Relaxed structures: LaInOSe2

In LaInOSe2, every In atom was replaced by Ga or Tl. Each began in the structure of LaInOSe2, and the atoms and the lattice relaxed within its symmetry.

LaInOSe2 (Aem2), relaxed in TM (VASP):
{"group": "Aem2", "cell": {"a": 13.288, "b": 5.809, "c": 5.868}, "sites": [["In", "4c", 0.3913, 0.25, 0.0571], ["La", "4c", 0.0913, 0.25, 0.4992], ["O", "4a", 0, 0, 0.2509], ["Se", "4c", 0.2046, 0.25, 0.9982], ["Se", "4c", 0.411, 0.25, 0.5211]]}

LaInOSe2 (Aem2), relaxed in PBE0 (our DFT code):
{"group": "Aem2", "cell": {"a": 13.402, "b": 5.818, "c": 5.931}, "sites": [["In", "4c", 0.3905, 0.25, 0.0679], ["La", "4c", 0.0892, 0.25, 0.4972], ["O", "4a", 0, 0, 0.2492], ["Se", "4c", 0.2067, 0.25, 0.9966], ["Se", "4c", 0.4148, 0.25, 0.5156]]}

LaGaOSe2 (Aem2), unstable to distortion according to a learned potential, relaxed in r2SCAN (VASP):
{"group": "Aem2", "cell": {"a": 12.595, "b": 5.805, "c": 5.932}, "sites": [["Ga", "4c", 0.3984, 0.25, 0.0881], ["La", "4c", 0.0959, 0.25, 0.4974], ["O", "4a", 0, 0, 0.2499], ["Se", "4c", 0.2195, 0.25, 0.995], ["Se", "4c", 0.4153, 0.25, 0.496]]}

LaGaOSe2 (Aem2), unstable to distortion according to a learned potential, relaxed in PBE0 (our DFT code):
{"group": "Aem2", "cell": {"a": 12.628, "b": 5.796, "c": 5.919}, "sites": [["Ga", "4c", 0.3984, 0.25, 0.0885], ["La", "4c", 0.0951, 0.25, 0.4967], ["O", "4a", 0, 0, 0.2493], ["Se", "4c", 0.22, 0.25, 0.9952], ["Se", "4c", 0.4162, 0.25, 0.4969]]}

LaGaOSe2 (Aem2), unstable to distortion according to a learned potential, relaxed in HSE06 (our DFT code):
{"group": "Aem2", "cell": {"a": 12.645, "b": 5.791, "c": 5.918}, "sites": [["Ga", "4c", 0.3982, 0.25, 0.088], ["La", "4c", 0.095, 0.25, 0.4968], ["O", "4a", 0, 0, 0.2494], ["Se", "4c", 0.2198, 0.25, 0.9953], ["Se", "4c", 0.4163, 0.25, 0.497]]}

LaTlOSe2 (Aem2), relaxed in r2SCAN (VASP):
{"group": "Aem2", "cell": {"a": 13.438, "b": 5.949, "c": 5.948}, "sites": [["La", "4c", 0.0885, 0.25, 0.515], ["O", "4a", 0, 0, 0.265], ["Se", "4c", 0.2005, 0.25, 0.015], ["Se", "4c", 0.41, 0.25, 0.5154], ["Tl", "4c", 0.3918, 0.25, 0.0161]]}

LaTlOSe2 (Aem2), relaxed in TM (VASP):
{"group": "Aem2", "cell": {"a": 13.26, "b": 5.927, "c": 5.926}, "sites": [["La", "4c", 0.09, 0.25, 0.515], ["O", "4a", 0, 0, 0.2651], ["Se", "4c", 0.1993, 0.25, 0.0148], ["Se", "4c", 0.4071, 0.25, 0.5154], ["Tl", "4c", 0.3927, 0.25, 0.0162]]}

LaTlOSe2 (Aem2), relaxed in PBE0 (our DFT code):
{"group": "Aem2", "cell": {"a": 13.413, "b": 5.941, "c": 5.942}, "sites": [["La", "4c", 0.088, 0.25, 0.5146], ["O", "4a", 0, 0, 0.2648], ["Se", "4c", 0.2023, 0.25, 0.0149], ["Se", "4c", 0.412, 0.25, 0.5155], ["Tl", "4c", 0.3923, 0.25, 0.0168]]}

LaTlOSe2 (Aem2), relaxed in HSE06 (our DFT code):
{"group": "Aem2", "cell": {"a": 13.432, "b": 5.938, "c": 5.94}, "sites": [["La", "4c", 0.0879, 0.25, 0.5145], ["O", "4a", 0, 0, 0.2647], ["Se", "4c", 0.2021, 0.25, 0.0148], ["Se", "4c", 0.412, 0.25, 0.5155], ["Tl", "4c", 0.3921, 0.25, 0.017]]}

LaTlOSe2 (Aem2), held on the lattice of LaInOSe2, relaxed in PBEsol (our DFT code):
{"group": "Aem2", "cell": {"a": 13.32, "b": 5.774, "c": 5.831}, "sites": [["La", "4c", 0.0904, 0.25, 0.5089], ["O", "4a", 0, 0, 0.2596], ["Se", "4c", 0.1981, 0.25, 0.0086], ["Se", "4c", 0.4084, 0.25, 0.5208], ["Tl", "4c", 0.3904, 0.25, 0.0286]]}

LaTlOSe2 (Aem2), held on the lattice of LaInOSe2, relaxed in r2SCAN (VASP):
{"group": "Aem2", "cell": {"a": 13.417, "b": 5.829, "c": 5.923}, "sites": [["La", "4c", 0.0897, 0.25, 0.5113], ["O", "4a", 0, 0, 0.2618], ["Se", "4c", 0.2006, 0.25, 0.011], ["Se", "4c", 0.4097, 0.25, 0.5166], ["Tl", "4c", 0.3913, 0.25, 0.0257]]}

LaTlOSe2 (Aem2), held on the lattice of LaInOSe2, relaxed in PBE0 (our DFT code):
{"group": "Aem2", "cell": {"a": 13.404, "b": 5.817, "c": 5.931}, "sites": [["La", "4c", 0.0891, 0.25, 0.5049], ["O", "4a", 0, 0, 0.2563], ["Se", "4c", 0.2024, 0.25, 0.0041], ["Se", "4c", 0.412, 0.25, 0.5171], ["Tl", "4c", 0.3912, 0.25, 0.0441]]}

LaTlOSe2 (Aem2), held on the lattice of LaInOSe2, relaxed in HSE06 (our DFT code):
{"group": "Aem2", "cell": {"a": 13.419, "b": 5.817, "c": 5.925}, "sites": [["La", "4c", 0.089, 0.25, 0.5083], ["O", "4a", 0, 0, 0.2592], ["Se", "4c", 0.2021, 0.25, 0.0075], ["Se", "4c", 0.4119, 0.25, 0.5165], ["Tl", "4c", 0.3914, 0.25, 0.035]]}
